Relaxed surfaces of Cs7Ca2H11 (I4/mmm)

Miller indices refer to the conventional cell with roughly a = 4.5 Å, c = 49.5 Å. A slab's termination, or an adsorbate's site, needn't be the most stable one. Unless it was free, the lattice is the bulk crystal's, which may come from another functional.

A (001) slab (2 Ca, 7 Cs and 11 H atoms), relaxed in r2SCAN+rVV10 with the first 11 atoms held:
20
Lattice="4.5219 0 0 0 4.5219 0 0 0 38.1101" pbc="T T F"
H 0 0 12.788
Cs 2.261 2.261 12.788
Ca 0 0 15.096
H 2.261 0 15.103
H 0 2.261 15.103
H 0 0 17.387
Cs 2.261 2.261 17.381
Cs 0 0 20.496
H 2.261 2.261 20.522
H 0 0 23.63
Cs 2.261 2.261 23.645
H 0 0 8.195
Cs 2.261 2.261 8.176
Ca 0 0 10.479
H 2.261 0 10.471
H 0 2.261 10.471
Cs 0 0 26.775
H 2.261 2.261 26.819
H 0 0 29.85
Cs 2.261 2.261 29.915
